Relaxed structures from a DFT study of a recoiling C atom in SiC (F-43m); bonded to 4 Si, 184-atom cell at 0 K, 26° from pointing at a bonded neighbour, on a line that passes 0.8 Å from the Si atom 1.7 Å ahead

They can include metastable forms, forms that only their symmetry keeps from distorting, and reference structures, such as a clean host or a free molecule. Many lattices were held, and may come from another functional. Learned potentials proposed many of the starting structures, and made any amorphous part.

A supercell after a recoil (92 C and 92 Si atoms), relaxed in r2SCAN:
184
Lattice="-10.8899 4.3559 6.5339 2.178 2.178 13.0678 0 13.0678 4.3559" pbc="T T T"
Si 0.154 2.003 2.39
C -3.288 3.232 3.299
C -1.072 5.443 3.301
Si -2.23 2.128 4.345
Si 0.03 4.384 4.346
Si -4.342 4.337 4.445
Si -2.171 6.495 4.448
Si 0.035 8.67 4.44
C -1.344 3.498 5.222
C -5.43 3.234 5.53
C -7.559 5.395 5.483
C -3.312 5.47 5.545
C -5.441 7.612 5.523
C -1.063 7.586 5.519
C -3.213 9.783 5.52
C -0.965 12.022 5.505
C -0.871 3.033 6.42
Si -8.79 6.385 6.479
Si -6.52 4.336 6.625
Si -2.212 4.372 6.642
Si -4.369 6.532 6.623
Si 0.016 6.506 6.614
Si -6.553 8.642 6.609
Si -2.147 8.676 6.613
Si -4.33 10.837 6.613
Si 0.048 10.867 6.614
Si -2.126 13.023 6.609
Si 0.297 1.868 6.885
C -3.288 3.234 7.709
C -5.436 5.419 7.714
C -1.072 5.452 7.702
C -7.684 7.492 7.69
C -3.25 7.601 7.705
C -5.442 9.739 7.702
C -1.055 9.769 7.695
C -7.589 11.93 7.711
C -3.23 11.928 7.698
C -5.407 14.109 7.703
C -1.07 14.081 7.763
Si -4.349 4.323 8.797
Si 0.016 4.307 8.756
Si -6.533 6.48 8.8
Si -2.155 6.516 8.793
Si -8.69 8.642 8.795
Si -4.339 8.67 8.796
Si 0.032 8.672 8.789
Si -6.507 10.84 8.797
Si -2.149 10.84 8.794
Si -10.857 10.863 8.773
Si -8.672 13.023 8.802
Si -4.318 13.022 8.794
Si -6.495 15.203 8.793
Si -8.793 4.422 8.937
Si 0.018 12.992 8.85
C 1.107 5.412 9.846
C -1.06 3.223 9.853
C -7.576 5.417 9.947
C -3.237 5.407 9.879
C -9.748 7.581 9.943
C -5.429 7.577 9.879
C -1.06 7.591 9.887
C -7.595 9.742 9.881
C 1.12 9.743 9.898
C -3.243 9.759 9.884
C -9.767 11.932 9.884
C -5.415 11.938 9.883
C -1.067 11.912 9.912
C -7.59 14.127 9.889
C -3.227 14.129 9.894
Si -6.495 4.304 10.995
Si -2.14 4.31 10.958
Si -8.656 6.497 11.031
Si -4.33 6.488 10.968
Si 0.033 6.488 10.962
Si -6.501 8.665 10.976
Si -2.151 8.671 10.972
Si -8.684 10.835 10.973
Si -4.329 10.848 10.974
Si 0.033 10.826 10.988
Si -6.509 13.031 10.972
Si -2.144 13.006 10.985
Si -8.688 15.227 10.975
Si -4.347 15.221 10.975
C 1.104 3.24 11.998
C -9.7 5.326 12.087
C -5.408 5.397 12.069
C -1.044 5.394 12.057
C -7.573 7.583 12.09
C -3.237 7.578 12.056
C 1.123 7.561 12.071
C -9.789 9.74 12.069
C -5.414 9.757 12.061
C -1.061 9.751 12.07
C -7.595 11.932 12.056
C -3.249 11.939 12.068
C 1.137 11.907 12.074
C -1.048 13.994 12.15
C -9.766 14.125 12.057
C -5.444 14.139 12.06
C -7.68 16.386 12.082
Si -4.321 4.303 13.141
Si 0.055 4.295 13.143
Si -2.142 6.482 13.136
Si -4.322 8.666 13.147
Si 0.035 8.659 13.148
Si -6.5 10.851 13.147
Si -8.682 13.031 13.142
Si -4.336 13.043 13.149
Si -2.143 15.213 13.12
Si -6.487 6.482 13.164
Si -8.664 8.663 13.162
Si -2.15 10.843 13.155
Si 0.048 12.949 13.209
Si -6.544 15.247 13.157
C -3.24 5.397 14.215
C -5.407 7.581 14.239
C -1.04 7.556 14.229
C -7.587 9.767 14.236
C -3.232 9.751 14.235
C 1.121 9.76 14.232
C -9.77 11.947 14.226
C -5.413 11.941 14.232
C -7.596 14.12 14.234
C -3.231 14.12 14.229
C 1.139 14.091 14.245
C -5.426 16.298 14.248
C 1.21 5.305 14.258
C -7.562 5.376 14.254
C -9.649 7.566 14.328
C -1.058 11.901 14.274
C -9.786 16.267 14.298
Si -2.168 4.309 15.298
Si -4.313 6.489 15.313
Si 0.057 6.456 15.314
Si -6.492 8.675 15.322
Si -2.135 8.66 15.322
Si 0.035 10.831 15.347
Si -8.685 10.858 15.312
Si -4.319 10.852 15.318
Si -6.501 13.029 15.317
Si -2.146 13.027 15.326
Si -8.676 15.181 15.348
Si -4.322 15.199 15.321
Si 0.028 15.199 15.298
Si -8.604 6.469 15.386
C -5.389 5.387 16.395
C -7.549 7.583 16.439
C -3.236 7.586 16.399
C -5.41 9.771 16.403
C -1.063 9.756 16.422
C -7.593 11.944 16.4
C -3.234 11.94 16.412
C 1.134 11.936 16.419
C -5.403 14.101 16.411
C -1.046 14.119 16.407
C -7.562 16.25 16.43
C -3.228 16.287 16.407
Si -6.458 6.475 17.481
Si -8.694 8.69 17.46
Si -4.314 8.687 17.483
Si -6.504 10.86 17.484
Si -2.144 10.862 17.503
Si -8.677 13.007 17.512
Si -4.322 13.017 17.505
Si 0.074 13.063 17.494
Si -6.481 15.172 17.512
Si -2.139 15.198 17.5
Si -8.621 17.314 17.527
C -7.61 9.78 18.539
C -5.426 11.934 18.593
C -7.583 14.093 18.599
C -3.23 14.107 18.592
C -5.397 16.27 18.592
C -1.047 16.286 18.591
Si -8.567 6.604 19.542
Si -8.668 10.82 19.687
Si -6.502 13.014 19.691
Si -8.665 15.182 19.685
Si -4.316 15.19 19.687
Si -6.476 17.355 19.684
C -7.591 11.923 20.779
C -7.576 16.273 20.768
Si -8.664 17.361 21.856
C -7.56 18.452 22.899

A supercell after a recoil (92 C and 92 Si atoms), relaxed in r2SCAN:
184
Lattice="-10.8899 4.3559 6.5339 2.178 2.178 13.0678 0 13.0678 4.3559" pbc="T T T"
Si -0.195 2.477 2.602
C -3.513 3.37 3.238
C -0.757 0.955 3.385
C -1.055 5.399 3.365
Si -2.824 1.892 4.078
C -1.17 2.396 4.175
Si -4.417 4.373 4.431
Si -2.148 6.491 4.439
Si 0.032 8.671 4.441
Si 0.122 4.384 4.461
C -5.442 3.234 5.534
C -0.846 3.179 5.479
C -7.595 5.403 5.536
C -3.239 5.386 5.508
C -5.404 7.586 5.525
C -1.058 7.584 5.529
C -3.222 9.771 5.527
C -1.05 12.007 5.595
Si -2.124 4.246 6.537
Si 0.114 2.114 6.638
Si -6.502 4.315 6.62
Si -8.657 6.489 6.593
Si -4.311 6.485 6.609
Si 0.041 6.503 6.617
Si -6.494 8.672 6.602
Si -2.141 8.678 6.617
Si -4.316 10.846 6.616
Si 0.028 10.853 6.624
Si -2.233 13.18 6.769
C -3.223 3.217 7.685
C 1.161 3.229 7.724
C -5.409 5.402 7.7
C -1.048 5.367 7.662
C -7.595 7.566 7.7
C -3.229 7.578 7.697
C -5.42 9.753 7.7
C -1.052 9.762 7.709
C -7.598 11.931 7.7
C -3.251 11.903 7.723
C -5.468 14.111 7.693
Si -8.652 4.269 8.804
Si -4.309 4.312 8.779
Si 0.042 4.309 8.785
Si -6.489 6.494 8.784
Si -2.138 6.473 8.769
Si -8.641 8.701 8.782
Si -4.318 8.674 8.786
Si 0.032 8.674 8.796
Si -10.863 10.847 8.802
Si -2.145 10.849 8.793
Si -6.501 10.852 8.789
Si -8.679 13.023 8.793
Si -4.356 13.006 8.774
Si 0.157 12.954 8.845
Si -6.519 15.204 8.79
C -1.045 3.228 9.884
C -7.607 5.411 9.851
C -3.229 5.401 9.873
C 1.121 5.405 9.885
C -5.414 7.585 9.873
C -1.057 7.574 9.872
C -9.652 7.665 9.906
C -7.576 9.776 9.877
C -3.233 9.761 9.883
C 1.12 9.762 9.89
C -9.768 11.94 9.884
C -5.437 11.927 9.88
C -1.042 11.94 9.885
C -7.597 14.114 9.885
C -3.357 14.079 9.957
Si -6.505 4.303 10.955
Si -2.144 4.314 10.971
Si -8.658 6.5 10.979
Si -4.325 6.495 10.957
Si 0.028 6.494 10.972
Si -6.496 8.681 10.968
Si -2.15 8.67 10.964
Si 0.032 10.85 10.982
Si -8.656 10.874 10.972
Si -4.325 10.858 10.963
Si -6.501 13.028 10.972
Si -2.148 13.054 10.951
Si -8.683 15.188 10.972
Si -4.36 15.208 10.996
Si -10.869 17.345 10.961
C -5.437 5.41 12.028
C -3.242 7.588 12.049
C -3.229 11.948 12.049
C -1.036 14.12 12.05
C 1.147 3.239 12.085
C -9.696 5.381 12.087
C -1.057 5.41 12.06
C -7.578 7.591 12.062
C 1.115 7.582 12.069
C -9.719 9.818 12.082
C -5.412 9.768 12.058
C -1.058 9.76 12.057
C 1.135 11.936 12.066
C -7.581 11.952 12.065
C -9.773 14.116 12.066
C -5.438 14.12 12.079
C -7.598 16.292 12.052
Si -4.356 4.315 13.114
Si -6.499 6.501 13.146
Si -2.165 6.497 13.143
Si -4.327 8.68 13.142
Si -6.496 10.858 13.148
Si -2.149 10.857 13.14
Si -4.32 13.031 13.143
Si 0.04 13.026 13.147
Si -2.133 15.203 13.138
Si 0.018 4.317 13.159
Si -8.662 8.686 13.155
Si 0.019 8.675 13.155
Si -8.681 13.025 13.154
Si -6.506 15.191 13.165
C -7.568 5.405 14.25
C -3.305 5.415 14.18
C -5.423 7.599 14.23
C -1.083 7.601 14.234
C -7.582 9.774 14.245
C -3.243 9.775 14.232
C 1.12 9.759 14.246
C -5.406 11.941 14.239
C -1.052 11.939 14.234
C -7.581 14.095 14.248
C -3.225 14.118 14.231
C 1.132 14.12 14.243
C -9.718 16.245 14.234
C -5.412 16.292 14.225
C 1.083 5.43 14.252
C -9.77 11.944 14.25
Si -2.238 4.314 15.262
Si -8.656 6.495 15.338
Si -4.342 6.508 15.313
Si -6.501 8.684 15.327
Si -2.167 8.687 15.326
Si -8.681 10.852 15.331
Si -4.324 10.858 15.326
Si 0.032 10.855 15.334
Si -6.492 13.014 15.333
Si -2.138 13.027 15.325
Si -8.648 15.169 15.337
Si -4.321 15.201 15.319
Si 0.039 15.201 15.332
Si -0.04 6.514 15.365
C -5.415 5.412 16.415
C -7.578 7.59 16.427
C -3.302 7.638 16.411
C -5.431 9.784 16.423
C -1.056 9.762 16.417
C -7.599 11.937 16.43
C -3.229 11.94 16.416
C 1.124 11.951 16.429
C -5.407 14.109 16.414
C -1.049 14.118 16.418
C -7.575 16.28 16.412
C -3.246 16.293 16.403
Si -6.495 6.496 17.498
Si -8.679 8.673 17.504
Si -4.344 8.709 17.501
Si -6.506 10.857 17.516
Si -2.132 10.859 17.502
Si -8.686 13.027 17.516
Si -4.316 13.027 17.505
Si 0.047 13.06 17.527
Si -6.495 15.194 17.503
Si -2.145 15.21 17.494
Si -8.638 17.369 17.525
C -7.611 9.746 18.625
C -5.414 11.937 18.596
C -7.59 14.114 18.595
C -3.232 14.116 18.593
C -5.421 16.29 18.581
C -1.082 16.318 18.553
Si -8.695 10.856 19.707
Si -6.504 13.027 19.684
Si -8.677 15.2 19.691
Si -4.342 15.199 19.675
Si -6.491 17.381 19.685
C -7.59 11.938 20.776
C -7.585 16.295 20.777
Si -8.681 17.379 21.861
C -7.578 18.476 22.956
